Relaxed structures: amorphous SiO2/HfO2 with an oxide layer of 75% Na and 25% Ba

Each slab has the added oxide between SiO2 below and HfO2 above. Learned potentials melted, quenched and relaxed it. DFT then relaxed only its middle, for up to 12 steps.

A slab (Ba2Hf24Na6O101Si24), relaxed in r2SCAN:
157
Lattice="10.5 0 0 0 10.5 0 0 0 29" pbc="T T F"
O 7.487 4.775 5.48
O 4.785 4.361 5.589
O 6.222 2.207 5.752
O 2.153 3.563 5.949
O 9.976 4.324 5.913
O 9.567 6.902 5.945
Si 6.265 3.812 6.038
O 0.274 1.742 6.239
Si 8.825 5.439 6.243
O 1.538 8.068 6.165
O 9.984 9.557 6.334
O 6.051 10.086 6.312
O 8.296 1.01 6.406
Si 0.625 3.317 6.483
Si 3.409 4.463 6.472
O 2.889 5.972 6.494
O 4.306 8.141 6.569
Si 6.728 1.001 6.736
Si 10.488 8.053 6.683
Si 9.77 0.587 6.827
Si 2.859 7.511 6.934
Si 5.507 8.925 7.315
O 6.395 3.799 7.659
O 8.242 5.737 7.729
O 6.797 7.999 7.753
O 0.604 3.731 8.037
O 3.838 4.085 8.006
O 0.049 7.833 8.335
O 9.853 0.628 8.433
O 6.477 1.127 8.364
Si 7.15 6.618 8.546
O 2.609 7.785 8.517
O 4.895 9.647 8.634
Si 5.287 4.387 8.668
O 5.663 5.964 8.734
Si 1.27 8.193 9.335
Si 0.114 3.455 9.565
O 1.307 9.85 9.561
Ba 3.461 0.949 9.749
O 8.985 3.595 9.694
O 7.654 9.61 9.692
Si 0.121 0.482 9.819
Si 6.77 0.459 9.829
O 0.759 1.979 9.927
O 5.98 3.699 10.008
O 7.893 6.969 9.972
Si 7.547 3.281 10.498
O 7.542 1.676 10.581
O 0.908 4.44 10.584
Si 7.321 8.316 10.63
O 0.999 7.463 10.728
O 5.68 8.099 10.834
O 9.768 0.147 11.105
O 5.641 0.182 11.094
O 2.997 2.831 11.508
Si 2.029 4.106 11.755
O 7.779 4.011 11.92
O 3.02 5.392 11.981
Si 5.789 9.273 11.964
O 7.428 8.951 12.167
Si 1.185 7.72 12.345
O 1.458 0.65 12.381
O 2.71 8.334 12.415
Si 10.448 0.036 12.62
O 5.59 5.26 12.644
O 0.166 8.916 12.774
Na 9.771 5.107 12.873
O 1.221 3.682 13.115
Si 4.088 5.369 13.216
Si 6.911 4.516 13.256
O 4.982 9.182 13.318
O 0.868 6.572 13.376
Hf 2.401 2 13.504
Si 3.637 8.312 13.733
O 9.555 0.522 13.815
O 6.416 3.202 14.066
O 4.051 6.775 14.066
O 3.711 4.159 14.244
O 7.846 5.419 14.168
Na 7.406 1.015 14.267
O 4.146 1.389 14.412
O 2.996 9.019 14.996
O 1.646 1.235 15.098
Na 1.553 5.173 15.157
Hf 4.96 3.047 15.549
Ba 0.021 8.716 15.476
Na 7.874 3.708 15.863
Na 6.54 6.723 15.945
Hf 3.257 0.286 16.035
O 6.403 1.827 16.282
Na 0.155 1.319 16.711
O 5.695 4.619 16.655
O 3.474 2.18 16.855
O 0.52 6.392 16.877
O 9.153 10.23 17.032
O 1.768 10.103 17.154
O 2.37 4.63 17.284
O 4.987 10.126 17.267
O 9.189 4.32 17.428
O 8.305 7.701 17.634
Hf 9.445 6.195 18.106
Hf 6.202 1.331 18.152
O 5.549 7.009 18.258
Hf 2.769 3.176 18.487
Hf 1.878 6.213 18.475
O 3.064 7.819 18.54
O 7.993 2.023 18.648
O 0.828 2.558 18.591
Hf 5.592 5.005 18.62
O 5.007 2.85 18.678
Hf 8.904 9.37 18.671
Hf 5.041 8.825 18.832
O 0.286 7.833 18.888
Hf 9.485 3.229 19.036
Hf 1.751 9.38 18.973
O 6.93 10.026 19.197
O 3.57 5.063 19.378
O 7.427 5.128 19.352
O 0.218 5.18 19.418
O 3.603 10.245 19.464
O 0.07 10.39 19.461
O 1.946 3.79 21.05
O 5.449 3.787 21.048
O 8.943 3.788 21.047
O 5.444 9.038 21.048
O 1.95 9.039 21.054
O 8.945 9.037 21.05
O 1.946 1.067 21.246
O 5.444 1.066 21.247
O 8.946 1.064 21.244
O 1.947 6.318 21.244
O 5.446 6.315 21.242
O 8.947 6.316 21.245
Hf 0.196 5.205 21.532
Hf 3.696 5.203 21.53
Hf 7.195 5.203 21.531
Hf 0.196 10.454 21.535
Hf 3.695 10.452 21.536
Hf 7.194 10.453 21.532
Hf 1.946 2.54 22.634
Hf 5.445 2.54 22.635
Hf 8.945 2.541 22.632
Hf 1.948 7.789 22.636
Hf 5.446 7.79 22.632
Hf 8.946 7.79 22.635
O 0.193 3.837 23.006
O 3.697 3.835 23.006
O 7.196 3.837 23.008
O 0.195 9.085 23.01
O 3.699 9.085 23.012
O 7.193 9.086 23.007
O 0.195 1.395 23.059
O 3.694 1.393 23.061
O 7.196 1.395 23.057
O 0.197 6.644 23.059
O 3.697 6.642 23.057
O 7.197 6.644 23.056

A slab (Ba2Hf24Na6O101Si24), relaxed in r2SCAN:
157
Lattice="10.5 0 0 0 10.5 0 0 0 28" pbc="T T F"
O 8.751 1.072 5.042
O 0.899 1.515 5.159
O 9.747 3.645 5.25
O 7.981 8.925 5.32
O 6.188 0.344 5.52
O 9.071 6.394 5.526
O 3.649 1.097 5.574
Si 9.928 2.061 5.63
Si 7.746 10.481 5.759
O 7.373 4.471 5.898
Si 8.949 4.845 6.031
Si 2.13 1.106 6.157
Si 8.864 7.868 6.201
O 10.311 8.581 6.28
Si 5.07 1.144 6.372
O 5.533 2.681 6.538
O 1.906 10.106 6.734
Si 6.373 3.944 7.049
O 9.815 1.931 7.259
O 2.064 2.247 7.291
O 8.029 0.079 7.365
O 5.334 5.141 7.39
Si 0.784 9.171 7.417
O 9.45 4.824 7.588
O 8.181 7.773 7.686
O 4.922 0.519 7.872
O 1.421 7.861 8.103
Si 9.256 0.728 8.198
O 7.304 3.575 8.343
O 10.433 10.126 8.429
O 3.167 4.187 8.539
Si 4.35 5.271 8.658
O 3.718 6.763 8.738
Si 2.384 2.801 8.754
Si 8.55 4.531 8.932
Si 7.826 7.583 9.242
Si 2.254 7.257 9.315
O 3.05 1.414 9.417
O 6.241 7.904 9.423
Si 4.559 0.798 9.451
O 8.76 1.286 9.55
O 8.115 6.004 9.546
O 1.151 3.019 9.772
O 5.307 4.695 9.87
O 1.252 6.108 9.887
O 9.147 3.652 10.099
O 5.296 2.039 10.241
O 8.543 8.692 10.223
O 4.663 9.858 10.245
Na 1.219 0.318 10.462
O 2.445 8.356 10.517
Si 5.496 8.481 10.739
Si 8.592 2.172 10.916
Si 5.783 3.479 10.88
Si 0.905 2.972 11.411
O 7.244 3.053 11.429
O 3.03 5.325 11.45
Si 1.467 5.733 11.448
O 4.929 7.097 11.46
Si 8.112 9.542 11.616
O 8.045 0.679 11.679
O 10.02 2.169 11.805
O 6.517 9.079 11.835
O 0.606 4.503 11.997
O 2.108 2.263 12.118
Si 2.005 8.483 12.122
O 5.253 4.293 12.248
Si 4.415 5.716 12.181
O 1.196 7.05 12.356
O 1.213 9.795 12.429
O 8.9 9.061 12.884
O 3.311 8.451 13.128
Na 9.931 0.531 13.481
O 4.047 6.006 13.74
Ba 3.164 0.824 13.926
Na 10.308 7.767 14.005
Na 6.827 3.05 14.223
Na 10.409 3.404 14.277
Si 3.521 7.426 14.434
Ba 6.977 9.429 14.723
O 8.753 2.054 15.006
O 5.032 2.033 15.07
Na 3.48 4.089 15.087
O 2.057 7.26 15.095
O 1.587 2.337 15.241
O 4.707 7.954 15.36
O 8.863 8.008 15.532
O 6.832 3.235 16.828
O 3.388 0.566 16.886
O 6.896 0.605 16.897
Hf 8.465 1.932 16.905
O 3.49 5.808 16.947
Hf 5.178 2.032 17.046
O 10.359 5.944 16.953
O 10.364 1.012 17.114
Hf 1.789 1.899 17.103
O 3.46 3.131 17.086
O 6.853 5.99 17.056
Hf 1.663 7.05 17.12
O 6.745 8.461 17.069
Hf 8.525 7.293 17.237
Hf 5.071 7.309 17.435
O 3.178 8.281 17.639
O 0.533 8.598 17.57
O 8.873 3.523 18.191
O 1.406 3.475 18.382
Hf 6.942 4.568 18.448
Hf 3.458 4.559 18.537
Hf 10.373 4.775 18.6
O 8.661 8.791 18.639
Hf 6.895 9.877 18.562
Hf 3.537 9.978 18.596
Hf 10.272 10.107 18.572
O 5.226 3.496 18.724
O 5.15 0.775 18.924
O 5.192 8.749 18.919
O 1.69 0.515 18.987
O 8.537 0.797 18.995
O 1.677 6.024 18.98
O 5.093 5.989 19.023
O 8.634 5.954 19.053
O 3.386 4.83 20.678
O 6.888 4.831 20.675
O 10.394 4.837 20.68
O 3.388 10.082 20.673
O 6.892 10.08 20.674
O 10.387 10.086 20.675
O 3.389 2.107 20.87
O 6.891 2.107 20.869
O 10.39 2.115 20.866
O 3.389 7.356 20.872
O 6.891 7.357 20.87
O 10.391 7.363 20.869
Hf 1.637 0.996 21.156
Hf 5.139 0.994 21.157
Hf 8.641 0.995 21.159
Hf 1.639 6.244 21.164
Hf 5.139 6.243 21.161
Hf 8.642 6.246 21.16
Hf 3.389 3.579 22.261
Hf 6.89 3.578 22.259
Hf 10.391 3.58 22.261
Hf 3.391 8.83 22.258
Hf 6.892 8.83 22.259
Hf 10.391 8.833 22.259
O 1.64 4.874 22.64
O 5.138 4.872 22.633
O 8.637 4.872 22.631
O 1.638 10.125 22.628
O 5.139 10.123 22.63
O 8.638 10.123 22.634
O 1.638 2.431 22.685
O 5.14 2.431 22.683
O 8.642 2.431 22.687
O 1.64 7.684 22.688
O 5.14 7.682 22.684
O 8.642 7.681 22.686

A slab (Ba2Hf24Na6O101Si24), relaxed in r2SCAN:
157
Lattice="10.5 0 0 0 10.5 0 0 0 29" pbc="T T F"
O 8.5 3.417 5.086
O 6.526 1.433 5.605
Si 7.221 2.867 6.006
O 3.839 0.305 6.174
O 5.876 3.805 6.219
Si 9.366 3.855 6.476
Si 5.399 0.698 6.571
O 9.153 5.465 6.628
O 0.466 3.497 6.696
O 6.089 9.77 6.839
O 1.533 9.385 7.025
Si 2.679 0.043 7.322
O 3.312 3.668 7.319
O 8.234 2.994 7.358
O 7.688 7.738 7.416
Si 4.943 3.433 7.529
O 1.906 1.447 7.554
Si 1.785 3.06 7.621
Si 8.811 6.591 7.749
O 5.182 1.82 7.761
O 10.291 7.312 7.941
Si 6.584 8.789 8.006
Si 1.046 8.331 8.204
O 2.461 7.602 8.648
O 5.242 8.067 8.629
O 5.672 4.279 8.709
O 3.459 9.999 8.668
O 8.081 5.749 8.946
O 1.367 3.552 9.117
O 7.314 9.8 9.055
Si 3.756 8.474 9.2
O 0.505 9.265 9.418
Si 7.005 4.702 9.54
O 7.886 3.488 10.091
O 3.505 5.028 10.44
Si 2.224 3.968 10.491
Si 7.628 10.059 10.599
O 10.357 6.905 10.681
O 8.108 1.061 10.848
O 6.245 5.411 10.8
O 3.671 8.377 10.795
Si 10.31 8.57 10.759
O 5.762 2.304 10.87
O 8.725 8.9 10.854
O 2.972 2.612 11.104
Si 7.38 2.45 11.218
O 6.27 9.787 11.446
O 1.153 4.702 11.51
Si 4.783 5.229 11.479
Si 4.457 2.426 11.826
Si 10.425 5.775 11.858
O 9.124 4.885 12.161
O 0.423 8.977 12.189
O 4.75 6.58 12.336
Na 7.313 7.005 12.297
Si 3.72 7.869 12.355
O 4.649 3.935 12.501
O 4.597 1.1 12.741
O 7.578 2.98 12.731
Si 5.527 10.242 12.832
O 2.468 7.43 13.158
O 4.483 9.066 13.167
O 0.029 6.595 13.259
O 9.2 0.563 13.393
Si 8.235 4.33 13.479
Si 10.334 8.222 13.546
O 8.678 8.478 13.626
O 7.109 5.364 13.864
O 6.653 10.257 13.963
Ba 2.283 4.915 14.195
Si 8.313 10.083 14.198
O 9.165 3.958 14.78
Na 2.729 9.504 14.793
Na 0.2 0.915 14.863
Na 5.563 3.988 14.932
O 0.45 8.666 14.937
O 3.604 2.811 15.097
Ba 6.667 7.742 15.751
O 8.42 9.909 15.79
O 0.843 3.164 15.858
O 1.612 6.333 16.044
Si 9.733 3.279 16.195
O 4.658 5.729 16.206
O 4.345 8.715 16.21
O 1.883 0.525 16.258
O 9 1.864 16.348
Hf 2.556 2.386 16.589
O 8.855 6.608 16.629
Hf 0.157 7.495 16.721
Hf 3.315 7.215 16.793
O 1.894 8.469 17.567
Hf 8.654 0.305 17.686
O 9.688 4.022 17.678
O 3.585 3.692 17.884
O 10.041 9.276 17.878
O 7.025 9.677 18.005
O 6.874 4.181 18.064
Hf 5.061 5.208 18.135
Na 4.916 10.472 18.121
Hf 1.454 10.352 18.163
O 6.534 6.754 18.318
Hf 8.438 5.714 18.411
O 2.878 1.23 18.521
O 0.079 1.291 18.49
O 3.792 6.613 18.592
O 0.002 6.652 18.609
O 8.246 1.749 19.154
O 5.237 1.767 19.505
Hf 10.136 2.95 19.529
Hf 6.811 8.446 19.595
Hf 3.482 2.781 19.69
Hf 6.775 2.926 19.689
Na 3.185 8.238 19.738
Hf 10.084 8.24 19.772
O 8.414 7.038 19.923
O 1.49 3.576 19.954
O 8.595 4.238 20.111
O 4.992 4.282 20.095
O 5.13 9.285 20.131
O 1.304 9.474 20.063
O 8.555 9.553 20.14
O 3.268 2.987 21.794
O 6.765 2.991 21.797
O 10.271 2.995 21.792
O 3.27 8.239 21.785
O 6.769 8.243 21.789
O 10.269 8.245 21.793
O 3.271 0.266 21.988
O 6.771 0.27 21.982
O 10.271 0.271 21.98
O 3.269 5.513 21.981
O 6.771 5.518 21.984
O 10.268 5.522 21.99
Hf 1.516 4.403 22.276
Hf 5.019 4.399 22.275
Hf 8.52 4.405 22.278
Hf 1.52 9.653 22.271
Hf 5.021 9.652 22.271
Hf 8.521 9.654 22.272
Hf 3.27 1.736 23.378
Hf 6.771 1.736 23.378
Hf 10.271 1.738 23.374
Hf 3.27 6.987 23.369
Hf 6.77 6.989 23.372
Hf 10.27 6.992 23.378
O 8.522 3.03 23.748
O 1.522 8.282 23.744
O 5.019 8.281 23.743
O 8.519 8.284 23.746
O 1.518 0.588 23.8
O 5.023 0.59 23.799
O 8.521 0.588 23.8
O 1.516 3.03 23.75
O 5.015 3.031 23.754
O 1.522 5.841 23.802
O 5.02 5.84 23.795
O 8.517 5.842 23.806

A slab (Ba2Hf24Na6O101Si24), relaxed in r2SCAN:
157
Lattice="10.5 0 0 0 10.5 0 0 0 28" pbc="T T F"
O 1.021 2.878 5.032
O 8.848 3.365 5.012
O 9.662 0.844 5.162
O 3.728 3.622 5.197
O 1.872 5.429 5.219
O 8.555 5.945 5.241
O 8.934 8.699 5.159
O 5.6 1.878 5.5
O 6.349 4.383 5.494
Si 10.038 2.383 5.552
Si 2.183 3.877 5.627
Si 7.954 4.515 5.758
O 3.03 7.819 5.846
Si 5.149 3.364 5.946
Si 8.817 10.15 5.894
Si 9.135 7.288 5.961
O 4.617 9.996 6.014
O 7.244 10.468 6.011
O 0.26 7.228 6.138
Si 1.817 6.752 6.174
Si 5.798 0.552 6.391
Si 4.233 8.568 6.681
O 5.679 7.827 6.876
O 10.024 2.492 7.18
O 2.139 3.711 7.248
O 8.223 7.359 7.32
O 8.171 4.303 7.373
O 9.385 9.998 7.395
O 4.959 3.397 7.573
O 2.187 6.271 7.685
O 5.723 0.973 7.973
Si 6.803 7.678 8.045
Si 9.48 3.697 8.121
O 0.044 4.913 8.224
O 3.749 8.803 8.195
O 1.15 9.013 8.193
Si 1.66 4.864 8.28
Si 10.202 9.527 8.677
Si 5.452 2.415 8.775
O 6.978 9.008 8.956
O 6.25 6.582 9.115
Si 2.485 9.256 9.053
O 2.513 0.36 9.232
O 9.298 3.057 9.554
O 9.432 8.412 9.59
O 10.284 0.307 9.7
O 6.509 3.199 9.751
O 2.207 4.491 9.755
O 4.306 2.114 9.854
Si 7.985 8.8 10.211
Si 3.183 1.157 10.44
O 2.48 8.538 10.509
Si 6.043 6.818 10.719
O 8.056 10.2 11.019
Si 9.565 0.364 11.148
Si 9.47 3.348 11.129
O 2.194 2.168 11.232
O 7.413 7.633 11.191
O 4.886 7.878 11.181
Si 6.603 3.85 11.292
Si 1.976 3.858 11.269
O 3.839 0.008 11.45
O 5.877 5.356 11.365
O 0.356 4.036 11.518
O 8.195 4.222 11.56
Si 3.62 8.849 11.645
O 9.376 1.839 11.763
O 10.346 9.915 12.171
O 2.859 4.426 12.429
O 6.133 2.904 12.464
Na 6.831 9.158 13.002
O 3.332 8.536 13.18
Na 4.002 6.11 13.488
Ba 4.084 1.974 13.581
Na 7.966 1.812 13.662
Si 9.947 9.614 13.733
O 10.43 8.101 14.107
O 8.475 9.98 14.188
O 5.477 10.454 14.278
O 5.837 7.54 14.5
O 0.536 0.025 14.57
O 10.02 2.969 14.579
Na 0.876 4.952 14.855
Hf 4.57 8.934 14.918
O 2.443 3.027 15.344
Hf 0.693 1.85 15.474
O 2.456 6.956 15.543
Hf 1.323 8.637 15.54
O 2.776 10.12 15.606
Ba 8.195 7.083 15.816
Na 8.418 10.317 16.652
O 9.699 5.323 16.782
O 10.191 8.663 16.773
O 9.817 1.483 16.884
Na 8.603 3.376 16.896
O 4.66 8.812 17.027
O 4.463 1.582 17.136
O 4.422 5.069 17.071
Hf 3.223 3.323 17.191
O 1.84 1.816 17.546
O 2.14 8.563 17.503
O 1.859 4.733 17.634
Hf 2.9 6.588 17.559
Hf 3.046 10.452 17.636
O 6.651 6.852 18.166
O 6.69 3.381 18.25
O 6.729 10.386 18.291
Hf 0.005 5.267 18.553
Hf 0.136 1.408 18.712
Hf 5.731 1.626 18.693
Hf 5.674 5.121 18.664
Hf 0.355 8.576 18.705
Hf 5.754 8.632 18.667
O 1.416 6.773 18.889
O 1.505 10.353 18.962
O 4.228 3.344 19.139
O 9.814 3.341 19.08
O 4.261 6.856 19.114
O 9.497 10.294 19.146
O 9.461 6.95 19.155
O 4.337 10.354 19.198
O 0.192 1.609 20.782
O 5.445 1.612 20.802
O 0.193 5.104 20.786
O 5.443 5.11 20.801
O 0.193 8.61 20.784
O 5.446 8.606 20.8
O 2.917 1.608 20.989
O 8.164 1.605 20.986
O 2.918 5.104 20.992
O 8.164 5.107 20.979
O 2.919 8.609 20.991
O 8.165 8.605 20.976
Hf 4.035 3.356 21.287
Hf 9.281 3.357 21.264
Hf 4.036 6.857 21.285
Hf 9.283 6.856 21.264
Hf 4.033 10.359 21.284
Hf 9.281 10.355 21.263
Hf 1.44 1.606 22.372
Hf 6.7 1.604 22.383
Hf 1.444 5.103 22.374
Hf 6.7 5.106 22.381
Hf 1.444 8.607 22.372
Hf 6.702 8.603 22.379
O 0.15 3.355 22.739
O 0.151 6.857 22.738
O 0.148 10.361 22.738
O 2.592 3.353 22.808
O 5.406 3.36 22.761
O 7.848 3.357 22.797
O 2.591 6.856 22.801
O 5.404 6.857 22.76
O 7.849 6.856 22.795
O 2.59 10.356 22.805
O 5.404 10.359 22.756
O 7.848 10.35 22.797

A slab (Ba2Hf24Na6O101Si24), relaxed in r2SCAN:
157
Lattice="10.5 0 0 0 10.5 0 0 0 29" pbc="T T F"
O 0.058 4.29 5.377
O 0.013 8.662 5.369
O 8.322 10.027 5.448
O 9.067 2.102 5.486
O 1.52 6.485 5.62
O 8.272 7.332 5.643
O 2.605 4.09 5.742
O 2.578 8.879 5.709
O 6.614 1.457 5.767
O 8.034 4.657 5.839
Si 9.26 3.594 6.046
Si 9.034 8.709 6.019
Si 8.101 0.973 6.122
Si 1.323 4.971 6.117
Si 1.286 8.006 6.097
O 4.821 10.1 6.132
O 4.25 2.17 6.226
O 4.728 7.453 6.263
Si 5.319 1.043 6.622
O 4.949 4.838 6.565
Si 8.076 6.075 6.646
Si 3.943 8.838 6.559
Si 3.852 3.66 6.654
Si 5.199 6.271 7.269
O 6.773 6.34 7.53
O 9.126 8.83 7.643
O 8.233 0.871 7.745
O 9.481 3.463 7.663
O 1.112 4.947 7.745
O 9.29 6.03 7.728
O 1.049 8.034 7.71
O 3.565 8.89 8.138
O 5.707 0.946 8.212
O 3.523 3.583 8.214
Si 10.117 4.784 8.367
Si 10.39 8.672 8.646
O 4.507 6.543 8.716
Si 7.152 0.854 8.963
O 1.491 1.993 8.991
O 0.308 10.158 9.133
Si 4.333 8.058 9.297
Si 2.78 2.881 9.431
O 5.897 8.441 9.441
Si 0.593 1.009 9.932
O 10.167 4.736 9.931
O 7.245 2.115 9.994
O 10.147 7.782 9.97
O 7.597 10.153 9.954
O 3.703 1.839 10.313
O 9.763 1.747 10.448
O 2.332 4.014 10.465
Si 6.837 8.923 10.647
O 3.664 8.394 10.734
Si 8.372 2.182 11.172
O 1.486 0.724 11.276
O 7.872 7.856 11.251
Si 9.805 4.649 11.487
Si 9.506 7.702 11.483
O 8.466 3.76 11.628
Si 2.966 1.297 11.656
O 5.887 9.272 11.915
O 9.601 6.14 12.026
Si 2.136 4.093 12.08
Si 4.268 9.066 12.143
O 0.496 3.928 12.326
O 3.752 0.11 12.377
O 8.16 1.354 12.527
O 2.767 5.409 12.602
O 10.092 8.604 12.617
O 2.688 2.586 12.654
Na 1.756 7.394 12.928
Ba 5.382 5.542 13.207
O 3.92 8.133 13.346
O 5.749 2.851 13.81
Na 7.792 8.612 13.917
Ba 0.316 1.649 14.35
Hf 7.251 1.833 14.283
Na 3.741 2.419 14.718
O 3.955 4.744 14.91
O 8.551 2.929 15.159
O 6.583 7.019 15.202
O 7.363 10.459 15.161
Na 3.988 9.013 15.359
O 2.224 0.118 15.539
O 1.094 3.67 15.546
Na 9.601 4.944 15.563
Si 4.013 4.663 16.436
O 6.161 1.717 16.921
O 3.615 3.158 17.055
Na 7.324 3.689 17.138
Hf 6.532 7.01 17.101
O 5.501 9.054 17.062
Hf 7.041 10.35 17.09
O 5.351 5.134 17.253
O 2.886 5.574 17.281
O 0.395 8.701 17.328
Hf 1.36 3.739 17.415
Hf 1.815 10.307 17.357
O 0.327 5.573 17.544
O 8.098 5.839 17.519
O 0.98 1.684 17.577
O 2.95 8.57 17.768
O 8.883 0.289 17.866
O 7.848 8.483 17.908
Hf 1.503 7.097 18.064
Hf 4.827 1.918 18.344
O 3.434 0.51 18.441
O 9.936 3.496 18.42
O 5.152 7.125 18.838
Hf 9.919 1.588 18.925
Hf 9.526 8.949 18.901
Hf 4.586 9.076 18.958
Hf 4.119 5.305 19.132
Hf 9.205 5.334 19.074
O 5.989 0.226 19.17
O 2.371 3.983 19.408
O 0.571 10.32 19.419
O 5.09 3.508 19.456
O 10.493 7.281 19.484
O 7.692 4.081 19.672
O 2.571 6.649 19.763
O 8.499 1.313 20.439
O 3.422 9.515 20.65
O 0.5 1.928 20.678
O 0.133 5.074 20.774
O 8.436 6.219 20.847
O 8.608 9.05 20.903
O 5.019 5.433 20.963
O 5.923 8.807 21.045
Hf 1.812 0.257 21.244
Hf 1.526 3.602 21.209
Hf 6.511 3.915 21.23
Hf 6.953 0.153 21.312
O 5.816 1.993 21.385
Hf 1.418 6.864 21.466
O 0.96 8.833 21.581
O 2.839 2.153 21.736
Hf 7.09 7.337 21.992
Hf 9.51 1.838 22.155
O 2.454 5.059 22.215
O 8.144 3.333 22.276
Hf 9.299 5.146 22.372
Hf 4.298 8.973 22.448
Hf 9.683 9.117 22.613
O 7.021 5.409 22.678
O 3.002 7.387 22.674
O 8.333 0.295 22.82
O 0.331 0.389 22.765
Hf 4.425 1.744 22.818
O 0.106 3.526 22.797
Hf 4.309 5.646 22.778
O 5.617 0.054 22.938
O 10.382 6.806 22.858
O 3.103 0.035 22.977
O 5.387 7.359 23.211
O 4.756 3.694 23.293
O 8.149 8.095 23.385

A slab (Ba2Hf24Na6O101Si24), relaxed in r2SCAN:
157
Lattice="10.5 0 0 0 10.5 0 0 0 28" pbc="T T F"
O 4.976 3.59 5.019
O 7.311 4.863 5.071
O 5.118 6.359 5.08
O 6.064 8.851 5.132
O 5.819 0.955 5.221
O 8.697 2.614 5.326
O 8.28 0.032 5.352
O 0.345 1.408 5.398
O 3.318 1.573 5.498
Si 5.746 4.946 5.536
O 3.46 8.271 5.735
Si 4.845 2.131 5.771
O 9.864 5.05 5.829
Si 5.002 7.804 5.809
Si 6.719 10.214 5.756
Si 9.296 1.217 5.902
Si 8.514 4.124 5.883
Si 1.825 1.175 6.076
O 1.703 10.051 6.081
O 1.164 7.209 6.287
Si 2.095 8.552 6.561
Si 0.31 5.913 6.861
O 5.679 4.941 7.169
O 5.481 2.404 7.282
O 1.847 2.175 7.364
O 7.958 3.794 7.38
O 5.318 7.782 7.409
O 6.62 9.999 7.394
O 9.252 0.925 7.531
O 1.253 4.799 7.593
Si 6.4 3.652 7.852
O 9.771 6.56 7.886
O 2.117 8.838 8.16
Si 1.799 3.466 8.342
Si 5.643 9.071 8.343
O 8.858 8.914 8.56
O 4.357 10.012 8.661
Si 8.86 0.052 8.864
O 3.318 3.603 9.004
Si 9.505 7.51 9.169
Si 2.893 9.706 9.337
O 6.009 3.838 9.409
O 0.81 2.928 9.543
O 7.516 0.598 9.628
O 2.178 0.656 9.605
O 6.191 8.558 9.732
O 10.095 0.418 9.873
O 8.18 6.763 9.857
Si 4.596 3.249 10.08
Si 0.847 1.398 10.18
O 0.206 7.591 10.174
O 5.133 1.716 10.439
Ba 2.549 6.455 10.497
Si 7.165 7.713 10.671
O 3.045 8.948 10.717
Si 6.742 1.347 10.889
Na 7.753 4.692 11.142
O 4.146 4.015 11.395
O 7.524 2.558 11.486
O 6.202 6.771 11.581
O 8.062 8.753 11.557
O 0.917 1.501 11.774
Na 4.093 0.109 11.899
Na 10.406 8.957 11.965
O 6.451 0.212 12.109
O 2.665 5.927 12.795
Si 7.46 9.608 12.863
O 8.103 6.291 13.137
Si 6.551 6.845 13.206
Si 0.863 1.855 13.371
Hf 3.493 4.281 13.362
O 6.467 8.465 13.541
O 2.172 2.786 13.647
Na 7.409 2.118 13.696
O 8.585 10.271 13.746
O 9.989 2.606 13.811
O 5.526 5.957 14.022
O 5.111 3.236 14.133
O 9.98 7.932 14.112
O 0.953 0.482 14.197
Na 3.515 7.339 14.307
Si 9.083 6.642 14.437
O 10.011 5.397 14.765
Hf 10.489 9.513 15.263
O 3.445 5.049 15.351
O 1.947 8.662 15.376
Hf 9.659 3.585 15.479
O 7.879 6.862 15.52
O 7.65 3.81 15.581
Hf 5.714 4.395 15.59
Na 3.248 1.861 15.82
O 1.003 3.833 16.49
O 9.169 9.24 16.66
Hf 2.088 5.508 16.754
Si 7.056 7.204 16.874
O 6.445 8.67 16.895
O 5.114 3.132 17.004
O 5.771 6.13 16.999
O 9.582 2.36 17.093
O 0.438 6.561 17.13
Hf 2.496 9.129 17.159
O 0.865 10.233 17.213
O 4.122 10.191 17.168
O 3.087 7.241 17.616
O 2.471 2.119 18.112
O 8.004 6.724 18.11
Hf 0.635 2.8 18.307
Hf 5.786 9.889 18.349
O 3.024 4.804 18.36
O 7.659 0.128 18.477
Hf 9.586 10.018 18.46
Ba 7.557 2.775 18.611
Hf 4.124 2.93 18.733
Hf 4.515 6.318 18.74
Hf 9.826 6.477 18.71
O 5.305 1.306 19.21
O 10.482 4.572 19.172
O 10.426 8.294 19.244
O 10.441 1.189 19.281
O 5.398 4.583 19.313
O 5.31 8.129 19.257
O 3.972 2.92 20.901
O 9.223 2.915 20.901
O 3.975 6.412 20.896
O 9.222 6.417 20.896
O 3.972 9.929 20.894
O 9.221 9.928 20.892
O 1.248 2.918 21.1
O 6.498 2.914 21.09
O 1.245 6.415 21.093
O 6.496 6.41 21.097
O 1.246 9.919 21.09
O 6.495 9.914 21.093
Hf 0.129 1.168 21.385
Hf 5.379 1.165 21.382
Hf 0.132 4.664 21.388
Hf 5.38 4.661 21.387
Hf 0.133 8.167 21.38
Hf 5.385 8.163 21.384
Hf 2.716 2.916 22.487
Hf 7.963 2.912 22.483
Hf 2.717 6.415 22.479
Hf 7.968 6.411 22.482
Hf 2.716 9.919 22.477
Hf 7.968 9.916 22.479
O 4.009 8.168 22.849
O 9.26 8.169 22.849
O 1.564 1.165 22.911
O 4.006 1.168 22.856
O 6.812 1.165 22.908
O 9.255 1.164 22.857
O 1.567 4.669 22.914
O 4.008 4.666 22.86
O 6.815 4.66 22.912
O 9.255 4.666 22.856
O 1.57 8.167 22.902
O 6.821 8.162 22.908
